Relaxed structures from a DFT study of a vacancy of As in BAs (F-43m)

They can include metastable forms and reference structures, such as a clean host or a free molecule. Learned potentials proposed many of the starting structures, and made any amorphous part.

A periodic cell (As127B128, net moment 1 μB), relaxed in DD-r2SCAN (10.7% exact exchange):
255
Lattice="-9.5469 9.5469 9.5469 9.5469 -9.5469 9.5469 9.5469 9.5469 -9.5469" pbc="T T T"
As 8.353 8.355 -8.353
B 9.546 7.16 -7.16
B 7.161 9.55 -7.159
As 8.352 5.967 -5.968
As 13.123 5.966 -5.963
As 5.967 8.355 -5.967
B 4.773 4.773 -4.774
B 14.318 4.772 -4.771
B 7.16 7.16 -4.774
B 11.931 7.159 -4.771
B 4.774 9.549 -4.774
As 3.579 3.581 -3.58
As 5.967 5.966 -3.581
As 10.74 5.966 -3.58
As 3.581 8.355 -3.579
As 8.353 8.353 -3.58
As 5.967 10.743 -3.576
As 3.579 13.128 -3.579
B 4.773 2.387 -2.388
B 2.386 4.775 -2.387
B 7.161 4.772 -2.388
B 11.934 4.771 -2.386
B 4.774 7.16 -2.387
B 9.548 7.159 -2.388
B 2.386 9.547 -2.386
B 7.16 9.547 -2.386
B 4.772 11.934 -2.384
B 2.386 14.321 -2.386
As 3.581 1.193 -1.194
As 1.194 3.581 -1.193
As 5.968 3.578 -1.195
As 10.741 3.577 -1.194
As 3.581 5.967 -1.194
As 8.357 5.966 -1.197
As 1.193 8.354 -1.193
As 5.967 8.353 -1.193
As 3.579 10.74 -1.192
As 8.351 10.74 -1.191
As 1.192 13.128 -1.193
As 5.964 13.127 -1.19
B -0.001 0.002 0.001
B 14.319 -0.001 -0.001
B 2.388 2.387 -0.001
B 7.162 2.384 -0.002
B 11.934 2.383 -0.001
B 0.002 4.776 0
B 4.777 4.773 -0.003
B 9.548 4.772 -0.001
B 2.388 7.161 -0.001
B 7.166 7.159 -0.007
B -0.001 9.548 0.001
B 4.772 9.546 0.001
B 2.385 11.934 0
B 7.158 11.934 0.002
B -0.002 14.32 0.001
B 4.77 14.32 0.004
As 3.579 -1.194 1.194
As 1.196 1.196 1.195
As 5.968 1.192 1.192
As 10.74 1.193 1.194
As 15.514 1.195 1.194
As -1.189 3.585 1.198
As 3.582 3.58 1.191
As 8.355 3.578 1.192
As 13.128 3.579 1.193
As 1.195 5.968 1.193
As 5.976 5.966 1.184
As 10.74 5.966 1.193
As -1.192 8.353 1.196
As 3.58 8.351 1.195
As 8.353 8.353 1.193
As 1.193 10.74 1.193
As 5.965 10.739 1.195
As -1.195 13.126 1.194
As 3.577 13.125 1.195
As 1.192 15.513 1.194
B 4.766 -2.388 2.394
B 9.545 -2.386 2.388
B 14.318 -2.385 2.386
B 2.386 0 2.387
B 7.16 -0.001 2.387
B 11.933 0.001 2.387
B 0.002 2.39 2.389
B 4.775 2.387 2.385
B 9.548 2.387 2.387
B 14.323 2.388 2.389
B -2.38 4.775 2.394
B 2.395 4.779 2.382
B 7.163 4.773 2.383
B 11.934 4.773 2.387
B 0.008 7.163 2.387
B 4.787 7.154 2.373
B 9.547 7.16 2.386
B -2.386 9.546 2.388
B 2.381 9.544 2.387
B 7.159 9.546 2.388
B -0.002 11.93 2.388
B 4.77 11.93 2.39
B 2.384 14.319 2.389
As 8.352 -3.58 3.581
As 13.127 -3.579 3.58
As 1.193 -1.193 3.581
As 5.965 -1.194 3.581
As 10.74 -1.193 3.58
As -1.19 1.199 3.584
As 3.581 1.193 3.579
As 8.354 1.193 3.579
As 13.128 1.194 3.581
As -3.576 3.585 3.585
As 1.213 3.597 3.592
As 5.969 3.58 3.578
As 10.74 3.581 3.581
As -1.172 5.987 3.602
As 3.588 5.968 3.572
As 8.354 5.967 3.579
As 1.199 8.333 3.595
As -3.579 8.353 3.583
As 5.964 8.351 3.579
As -1.19 10.732 3.584
As 3.577 10.734 3.583
As -3.581 13.126 3.579
As 1.192 13.124 3.581
As 5.964 13.125 3.582
B -0.071 4.691 4.703
B 2.47 7.2 4.69
B 9.546 -4.772 4.774
B 7.158 -2.387 4.775
B 11.934 -2.386 4.773
B 0 0 4.774
B 4.773 0 4.774
B 9.547 0 4.774
B -2.385 2.39 4.776
B 2.387 2.383 4.773
B 7.161 2.387 4.771
B 11.933 2.387 4.774
B -4.774 4.776 4.776
B 4.778 4.779 4.765
B 9.547 4.775 4.773
B -2.387 7.163 4.782
B 7.161 7.161 4.772
B -4.774 9.548 4.773
B 0.005 9.533 4.779
B 4.773 9.544 4.778
B -2.386 11.93 4.772
B 2.385 11.929 4.775
B -0.001 14.318 4.773
As 3.568 3.597 5.946
As 8.353 -5.966 5.968
As 5.965 -3.581 5.968
As 10.74 -3.579 5.967
As 3.579 -1.193 5.967
As 8.352 -1.192 5.967
As 1.193 1.194 5.967
As 5.965 1.196 5.963
As 10.74 1.194 5.967
As -1.182 3.597 5.988
As 8.353 3.581 5.966
As -3.581 5.968 5.97
As 5.967 5.968 5.965
As 10.74 5.968 5.967
As -1.179 8.333 5.973
As 3.565 8.333 5.961
As -5.967 8.354 5.967
As 8.353 8.354 5.967
As -3.581 10.74 5.967
As 1.193 10.733 5.967
As 5.967 10.74 5.967
As -1.193 13.124 5.966
As 3.579 13.124 5.968
B 9.547 -7.16 7.161
B 7.159 -4.774 7.161
B 4.773 -2.387 7.161
B 9.546 -2.386 7.161
B 2.386 0 7.16
B 7.158 0.002 7.161
B -0.001 2.383 7.161
B 4.771 2.39 7.158
B 9.546 2.387 7.16
B 2.457 4.691 7.231
B -2.393 4.78 7.169
B 7.16 4.776 7.158
B -4.775 7.161 7.162
B -0.084 7.2 7.244
B 4.772 7.163 7.152
B 9.546 7.161 7.161
B -7.161 9.547 7.16
B -2.387 9.544 7.156
B 2.381 9.533 7.155
B 7.159 9.548 7.161
B 0.001 11.929 7.159
B 4.772 11.93 7.162
As 3.576 1.199 8.35
As 1.172 3.597 8.342
As 5.962 3.585 8.349
As 3.558 5.987 8.332
As 1.186 8.333 8.339
As 3.576 10.732 8.35
As 8.353 -8.353 8.355
As 5.966 -5.968 8.355
As 3.581 -3.58 8.355
As 8.353 -3.579 8.354
As 1.193 -1.193 8.354
As 5.966 -1.192 8.354
As 8.352 1.194 8.353
As -5.968 5.967 8.355
As -1.202 5.968 8.362
As 8.353 5.968 8.354
As -8.354 8.355 8.355
As -3.579 8.351 8.355
As 5.964 8.353 8.352
As -1.192 10.734 8.352
B 7.161 -7.159 9.55
B 2.387 -2.387 9.547
B 7.161 -2.385 9.548
B -0.001 0 9.547
B 4.772 0.003 9.546
B 2.384 2.39 9.545
B 7.157 2.388 9.546
B 4.766 4.775 9.54
B -7.162 7.16 9.548
B 2.378 7.163 9.547
B 7.158 7.162 9.546
B -4.774 9.546 9.546
B 0.004 9.544 9.547
B 4.776 -4.774 9.55
B -0.01 4.78 9.553
B -2.402 7.154 9.561
As 5.97 -3.576 10.745
As 3.579 -1.192 10.74
As 1.189 1.196 10.739
As 5.966 1.195 10.74
As -1.197 3.58 10.743
As 3.575 3.585 10.736
As 1.19 5.968 10.741
As 5.962 5.971 10.736
As -1.195 8.351 10.739
As 3.577 8.353 10.738
As -3.591 5.966 10.75
B 4.774 -2.385 11.935
B 2.386 0.002 11.933
B -0.003 2.387 11.935
B 4.771 2.388 11.931
B -2.391 4.773 11.937
B 2.384 4.776 11.934
B 7.157 4.773 11.931
As 3.58 -3.579 13.127
As 1.192 -1.192 13.126
As -1.195 1.193 13.128
As 3.579 1.194 13.126
As 1.192 3.581 13.128
B 2.386 -2.386 14.32
B -0.001 0 14.321
B -2.387 2.387 14.322
B 2.386 2.387 14.32
As 1.193 1.194 15.514

A periodic cell (As127B128, charge -1), relaxed in DD-r2SCAN (10.7% exact exchange):
255
Lattice="-9.5469 9.5469 9.5469 9.5469 -9.5469 9.5469 9.5469 9.5469 -9.5469" pbc="T T T"
As 8.355 8.357 -8.351
B 9.548 7.162 -7.158
B 7.163 9.553 -7.156
As 8.357 5.967 -5.963
As 13.123 5.966 -5.963
As 5.968 8.357 -5.965
B 4.774 4.773 -4.773
B 9.548 4.772 -4.772
B 14.318 4.771 -4.772
B 7.162 7.162 -4.772
B 4.773 9.548 -4.771
As 3.58 3.58 -3.58
As 5.968 5.967 -3.58
As 10.74 5.967 -3.58
As 3.58 8.353 -3.579
As 8.355 8.358 -3.58
As 5.966 10.743 -3.58
As 3.58 13.128 -3.579
B 2.387 4.774 -2.387
B 7.162 4.771 -2.388
B 11.931 4.772 -2.388
B 4.774 7.16 -2.386
B 9.548 7.162 -2.388
B 2.386 9.546 -2.386
B 7.161 9.552 -2.385
B 4.772 11.933 -2.384
B 2.386 14.321 -2.386
As 3.581 1.193 -1.194
As 1.193 3.581 -1.192
As 5.968 3.577 -1.195
As 10.74 3.575 -1.195
As 15.511 3.579 -1.193
As 3.581 5.967 -1.193
As 8.357 5.967 -1.197
As 13.123 5.967 -1.197
As 1.192 8.353 -1.192
As 5.969 8.355 -1.193
As 3.579 10.74 -1.192
As 1.192 13.127 -1.193
B 0.002 0.001 0.001
B 14.321 -0.001 0.001
B 2.389 2.387 -0.001
B 7.163 2.381 -0.004
B 11.934 2.382 -0.001
B 0 4.775 0.001
B 4.776 4.771 -0.002
B 9.548 4.771 -0.002
B 14.315 4.775 -0.005
B 2.386 7.159 0.001
B 7.165 7.159 -0.005
B 4.771 9.544 0.002
B 2.384 11.933 0.001
B -0.001 14.32 0.002
B 4.771 14.318 0.003
As 3.579 -1.192 1.196
As 1.193 1.196 1.194
As 5.967 1.192 1.193
As 10.74 1.191 1.194
As 15.514 1.195 1.195
As -1.193 3.585 1.198
As 3.579 3.582 1.194
As 8.355 3.577 1.192
As 13.126 3.579 1.191
As 1.193 5.967 1.196
As 5.974 5.966 1.186
As 10.74 5.967 1.192
As 3.579 8.349 1.198
As -1.193 8.352 1.194
As 8.353 8.355 1.191
As 1.192 10.738 1.194
As 5.965 10.739 1.195
As -1.194 13.126 1.196
As 3.578 13.124 1.196
As 1.193 15.514 1.196
B 4.768 -2.388 2.392
B 9.547 -2.388 2.387
B 14.323 -2.384 2.389
B 2.387 0.005 2.388
B 7.162 -0.003 2.385
B 11.935 0 2.388
B 0.01 2.394 2.389
B 4.774 2.388 2.386
B 9.549 2.386 2.387
B 14.322 2.39 2.389
B 2.388 4.775 2.387
B 7.162 4.771 2.384
B 11.933 4.773 2.385
B 4.782 7.148 2.378
B -0.003 7.159 2.387
B 9.546 7.16 2.385
B 2.376 9.539 2.389
B 7.157 9.544 2.389
B -0.002 11.929 2.388
B 4.769 11.928 2.391
B -2.382 14.322 2.392
B 2.385 14.318 2.389
As 8.352 -3.58 3.58
As 13.128 -3.58 3.58
As 1.193 -1.189 3.582
As 5.964 -1.192 3.581
As 10.74 -1.194 3.58
As -1.19 1.205 3.584
As 3.576 1.204 3.584
As 8.353 1.193 3.579
As 13.128 1.194 3.581
As -3.577 3.585 3.581
As 1.19 3.608 3.596
As 5.966 3.582 3.581
As 10.74 3.58 3.58
As -1.194 5.969 3.58
As 3.58 5.965 3.58
As 8.353 5.967 3.579
As 1.196 8.326 3.596
As 5.962 8.349 3.581
As -3.58 8.352 3.581
As -1.19 10.73 3.584
As 3.576 10.729 3.584
As 8.352 10.74 3.581
As -3.578 13.126 3.581
As 1.193 13.122 3.582
As 5.964 13.124 3.582
B -0.075 4.735 4.699
B 2.461 7.199 4.699
B 9.546 -4.773 4.774
B 2.385 -2.385 4.775
B 7.158 -2.386 4.773
B 11.934 -2.387 4.774
B 0.001 0.007 4.775
B 4.771 0.005 4.773
B 9.547 0 4.773
B -2.386 2.394 4.784
B 2.383 2.404 4.777
B 7.16 2.387 4.771
B 11.934 2.387 4.774
B -4.774 4.775 4.774
B 4.773 4.775 4.771
B 9.547 4.774 4.773
B -2.387 7.159 4.771
B 7.159 7.159 4.774
B 0.003 9.53 4.777
B 4.771 9.539 4.784
B -2.386 11.929 4.773
B 2.385 11.926 4.775
As 8.353 -5.967 5.967
As 5.964 -3.58 5.967
As 10.74 -3.58 5.967
As 3.578 -1.189 5.967
As 8.353 -1.194 5.967
As 1.193 1.206 5.967
As 5.966 1.196 5.967
As 10.74 1.193 5.967
As -1.179 3.608 5.964
As 3.564 3.608 5.97
As 8.352 3.581 5.967
As -3.578 5.967 5.967
As 5.964 5.967 5.967
As 10.74 5.967 5.967
As -1.179 8.326 5.97
As 3.564 8.326 5.964
As -5.967 8.353 5.967
As 8.352 8.353 5.968
As -3.581 10.738 5.967
As 1.193 10.728 5.967
As 5.966 10.738 5.967
As -1.192 13.122 5.967
As 3.578 13.122 5.967
B 9.547 -7.16 7.161
B 7.158 -4.774 7.161
B 4.771 -2.384 7.159
B 9.546 -2.387 7.16
B 2.385 0.007 7.159
B 7.159 0.001 7.158
B 0.003 2.404 7.157
B 4.771 2.394 7.15
B 9.546 2.387 7.16
B 2.461 4.735 7.235
B -2.387 4.775 7.163
B 7.159 4.775 7.16
B -4.774 7.159 7.16
B -0.076 7.199 7.236
B 4.773 7.159 7.163
B 9.547 7.16 7.161
B -7.16 9.546 7.16
B -2.386 9.539 7.15
B 2.383 9.53 7.157
B 7.16 9.547 7.163
B -4.774 11.933 7.158
B 0.001 11.926 7.159
B 4.771 11.929 7.161
As -1.19 1.204 8.35
As 1.196 3.608 8.339
As 1.19 8.326 8.339
As 3.576 10.73 8.35
As 8.354 -8.353 8.355
As 8.352 -3.58 8.354
As 1.193 -1.189 8.352
As 5.964 -1.19 8.352
As 3.576 1.205 8.35
As 8.352 1.194 8.353
As -3.58 3.582 8.353
As 5.962 3.585 8.353
As -5.967 5.967 8.355
As -1.194 5.965 8.354
As 3.58 5.969 8.354
As 8.353 5.967 8.355
As -3.577 8.349 8.353
As -8.354 8.353 8.354
As 5.966 8.352 8.353
As -1.19 10.729 8.35
B 7.162 -7.157 9.549
B 2.385 -2.384 9.545
B 7.157 -2.384 9.545
B -0.002 0.005 9.546
B 4.769 0.006 9.543
B 9.544 0 9.546
B -2.388 2.388 9.548
B 2.376 2.394 9.546
B 7.157 2.39 9.545
B -0.003 4.775 9.547
B -7.161 7.16 9.549
B 2.388 7.159 9.547
B -4.772 9.544 9.545
B 0.01 9.539 9.546
B 4.782 4.785 9.556
B -2.396 7.148 9.556
B 7.162 7.163 9.55
As 5.959 -3.579 10.733
As 3.578 -1.19 10.739
As 1.193 1.196 10.741
As 5.965 1.195 10.74
As -1.193 3.582 10.74
As 3.579 3.585 10.737
As -3.588 5.966 10.748
As 1.193 5.967 10.738
As 5.974 5.968 10.748
As -1.193 8.349 10.737
As 3.579 8.352 10.74
B 7.151 -4.762 11.925
B 4.771 -2.384 11.931
B 2.384 0.001 11.934
B 7.159 -0.001 11.933
B -0.003 2.386 11.935
B 4.771 2.39 11.932
B -2.39 4.771 11.936
B 2.386 4.775 11.934
As 3.58 -3.58 13.126
As 1.192 -1.194 13.127
As 3.579 1.194 13.126
As 1.192 3.581 13.127
B 2.386 -2.387 14.32
B -0.001 0 14.321
B 4.772 0 14.318
B -2.388 2.386 14.323
B 2.386 2.387 14.32
As 1.193 1.193 15.514

A periodic cell (As127B128, charge +1), relaxed in r2SCAN:
255
Lattice="-9.5691 9.5691 9.5691 9.5691 -9.5691 9.5691 9.5691 9.5691 -9.5691" pbc="T T T"
As 8.372 8.376 -8.372
B 9.566 7.182 -7.178
B 7.176 9.571 -7.177
As 5.982 8.371 -5.983
As 5.979 13.157 -5.979
B 4.782 4.788 -4.783
B 9.566 4.783 -4.779
B 7.172 7.178 -4.783
B 4.784 9.569 -4.784
As 8.372 3.588 -3.585
As 13.156 3.592 -3.589
As 5.982 5.978 -3.59
As 10.765 5.982 -3.587
As 3.589 8.372 -3.589
As 8.375 8.372 -3.589
As 5.98 10.764 -3.589
As 3.587 13.154 -3.587
B 4.784 2.392 -2.391
B 9.568 2.392 -2.39
B 14.352 2.391 -2.392
B 2.392 4.786 -2.392
B 7.176 4.784 -2.39
B 11.96 4.785 -2.391
B 4.783 7.177 -2.392
B 9.568 7.176 -2.391
B 2.391 9.569 -2.392
B 7.174 9.568 -2.392
B 4.784 11.961 -2.392
B 2.392 14.357 -2.393
As 3.587 1.195 -1.195
As 8.371 1.196 -1.195
As 13.156 1.197 -1.197
As 1.196 3.588 -1.196
As 5.979 3.588 -1.195
As 10.765 3.589 -1.195
As 3.588 5.98 -1.197
As 8.372 5.981 -1.195
As 1.196 8.372 -1.197
As 5.98 8.372 -1.197
As 3.588 10.764 -1.197
As 1.183 13.142 -1.184
As 3.586 15.547 -1.193
As 1.192 17.94 -1.193
B 0.086 14.441 -0.087
B -0.001 0.002 0.001
B 4.783 -0.001 -0.001
B 9.568 0 0.001
B 14.353 0 0
B 2.391 2.393 0
B 7.175 2.392 0
B 11.961 2.392 0.001
B -0.001 4.785 0
B 4.783 4.785 0.001
B 9.568 4.785 0
B 2.391 7.176 0
B 7.176 7.177 0.001
B -0.003 9.564 0.002
B 4.784 9.569 0
B 2.397 11.963 0.002
As 3.587 -1.197 1.2
As 8.372 -1.196 1.197
As 1.195 1.197 1.197
As 5.979 1.195 1.197
As 10.765 1.195 1.196
As 15.548 1.197 1.196
As -1.197 3.588 1.197
As 3.587 3.588 1.197
As 8.372 3.588 1.197
As 13.156 3.588 1.197
As 1.195 5.98 1.196
As 5.979 5.982 1.196
As 10.765 5.981 1.197
As -1.197 8.37 1.197
As 3.587 8.374 1.193
As 8.372 8.373 1.197
As 1.183 10.778 1.181
As 5.981 10.765 1.196
As 3.591 13.157 1.197
As 1.183 15.537 1.212
B 4.784 -2.393 2.393
B 9.568 -2.392 2.393
B 14.351 -2.391 2.397
B 2.391 0 2.393
B 7.176 0 2.392
B 11.961 -0.001 2.394
B -0.001 2.392 2.393
B 4.783 2.392 2.392
B 9.568 2.392 2.393
B 14.352 2.393 2.393
B -2.394 4.785 2.393
B 2.391 4.784 2.393
B 7.175 4.785 2.393
B 11.961 4.785 2.392
B -0.001 7.175 2.393
B 4.783 7.177 2.394
B 9.568 7.177 2.392
B -2.391 9.563 2.391
B 2.392 9.568 2.396
B 7.176 9.569 2.393
B 4.785 11.962 2.393
B 2.397 14.352 2.391
B 0.086 11.875 2.479
B -2.481 14.441 2.481
As 3.588 -3.587 3.59
As 8.373 -3.588 3.59
As 1.196 -1.195 3.59
As 5.98 -1.195 3.59
As 10.765 -1.197 3.588
As -1.197 1.197 3.589
As 3.588 1.197 3.59
As 8.372 1.196 3.588
As 13.157 1.195 3.588
As 1.196 3.589 3.59
As 5.979 3.589 3.588
As 10.765 3.588 3.588
As -1.198 5.98 3.589
As 3.587 5.982 3.588
As 8.371 5.981 3.588
As 13.156 5.98 3.59
As -3.591 8.372 3.59
As 1.192 8.375 3.586
As 5.979 8.374 3.588
As 10.763 8.372 3.59
As -1.213 10.778 3.576
As 3.585 10.768 3.586
As 8.371 10.764 3.59
As -3.577 13.142 3.577
As 1.183 13.173 3.576
As -1.182 15.538 3.577
B 4.784 -4.784 4.785
B 9.568 -4.785 4.785
B 2.391 -2.392 4.785
B 7.174 -2.392 4.786
B 11.961 -2.392 4.785
B -0.001 0 4.785
B 4.783 0 4.785
B 9.568 0 4.785
B -2.393 2.393 4.785
B 2.392 2.391 4.786
B 7.176 2.392 4.783
B 11.96 2.392 4.785
B -4.786 4.786 4.786
B -0.001 4.784 4.785
B 4.784 4.785 4.785
B 9.568 4.784 4.783
B -2.394 7.176 4.785
B 2.391 7.177 4.785
B 7.175 7.176 4.785
B -4.786 9.569 4.785
B 0.003 9.568 4.786
B 4.783 9.569 4.785
B -2.391 11.963 4.791
B 2.392 11.958 4.786
As 8.372 -5.981 5.981
As 5.98 -3.588 5.982
As 10.765 -3.589 5.98
As 3.589 -1.195 5.983
As 8.375 -1.196 5.982
As 1.196 1.197 5.982
As 5.982 1.199 5.983
As 10.765 1.195 5.98
As -1.197 3.588 5.981
As 3.588 3.592 5.982
As 8.372 3.588 5.978
As -3.59 5.98 5.982
As 1.194 5.982 5.98
As 5.978 5.982 5.98
As 10.761 5.978 5.983
As -5.983 8.372 5.983
As -1.201 8.374 5.98
As 3.586 8.374 5.98
As 8.368 8.372 5.982
As -3.591 10.764 5.982
As 1.192 10.768 5.979
As 5.979 10.766 5.98
As -5.981 13.154 5.981
B 9.568 -7.177 7.177
B 7.176 -4.785 7.177
B 4.784 -2.392 7.177
B 9.568 -2.393 7.178
B 2.392 0 7.177
B 7.172 -0.001 7.176
B -0.001 2.392 7.177
B 4.782 2.388 7.176
B 9.566 2.394 7.172
B -2.393 4.785 7.177
B 2.391 4.785 7.178
B 7.178 4.783 7.172
B -4.786 7.177 7.177
B 0 7.177 7.177
B 4.783 7.177 7.177
B 9.572 7.178 7.176
B -7.178 9.569 7.177
B -2.394 9.569 7.178
B 2.391 9.569 7.177
B 7.175 9.57 7.178
As 8.371 -8.372 8.373
As 5.979 -5.98 8.373
As 3.588 -3.588 8.374
As 8.372 -3.589 8.373
As 1.196 -1.195 8.374
As 5.982 -1.194 8.376
As -1.196 1.195 8.373
As 3.589 1.199 8.376
As 8.387 1.208 8.386
As -3.589 3.588 8.373
As 1.194 3.589 8.373
As 5.992 3.604 8.386
As -1.198 5.981 8.373
As 3.586 5.982 8.372
As 8.356 5.968 8.386
As -3.59 8.372 8.374
As 1.194 8.374 8.373
As 5.978 8.374 8.372
B 7.088 2.305 9.482
B 7.175 -7.177 9.569
B 4.783 -4.785 9.569
B 2.392 -2.392 9.568
B 7.176 -2.394 9.57
B -0.001 0 9.569
B 4.782 -0.001 9.566
B -2.393 2.392 9.569
B 2.389 2.392 9.57
B -4.784 4.784 9.57
B -0.001 4.785 9.569
B 4.778 4.782 9.572
B -7.177 7.178 9.566
B -2.393 7.177 9.569
B 2.391 7.176 9.569
B 7.178 7.182 9.572
As 5.979 -3.589 10.766
As 3.588 -1.195 10.769
As 1.194 1.196 10.766
As 5.992 1.208 10.781
As -1.197 3.588 10.766
As 3.584 3.588 10.766
As -3.589 5.981 10.766
As 1.194 5.981 10.765
As 5.992 5.968 10.75
As 3.588 8.372 10.762
B 4.784 -2.393 11.962
B 2.391 0 11.962
B -0.001 2.392 11.962
B 4.778 2.394 11.96
B -2.393 4.785 11.962
B 2.389 4.784 11.962
As 3.586 1.195 13.159
As -3.589 3.589 13.158
As 1.194 3.588 13.159
As 3.589 5.978 13.155
B 2.391 -2.392 14.355
B 0 -0.001 14.355
B -2.393 2.392 14.355
B 2.391 2.392 14.354
As 1.194 1.195 15.551
